Relaxed point defects in GaAl2As3 (I-4m2)

Each is one defect in a periodic cell, named by the atoms that it adds and removes. Nearby atoms may have rearranged, and its site needn't be the most stable one. Unless it was free, the lattice is the bulk crystal's, which may come from another functional.

One interstitial H atom (Al4As6Ga2H, net moment 0.6 μB), relaxed in r2SCAN+rVV10 with the lattice free:
13
Lattice="4.0205 4.1009 0.093 4.0097 -4.0905 -0.0882 -2.0103 1.8544 -8.6" pbc="T T T"
H 1.939 2.931 -7.876
As 1.947 -0.238 -7.219
As 1.965 4.258 -6.818
Al 0.019 -0.092 -5.677
Al 3.889 -0.107 -5.703
As 3.985 -2.154 -4.333
As 3.93 1.911 -4.291
Al 5.941 1.894 -2.879
Al 1.978 1.93 -2.823
As 1.878 -0.18 -1.543
As 6.023 -0.148 -1.5
Ga 3.939 -0.309 -0.261
Ga 7.977 0.031 -0.003
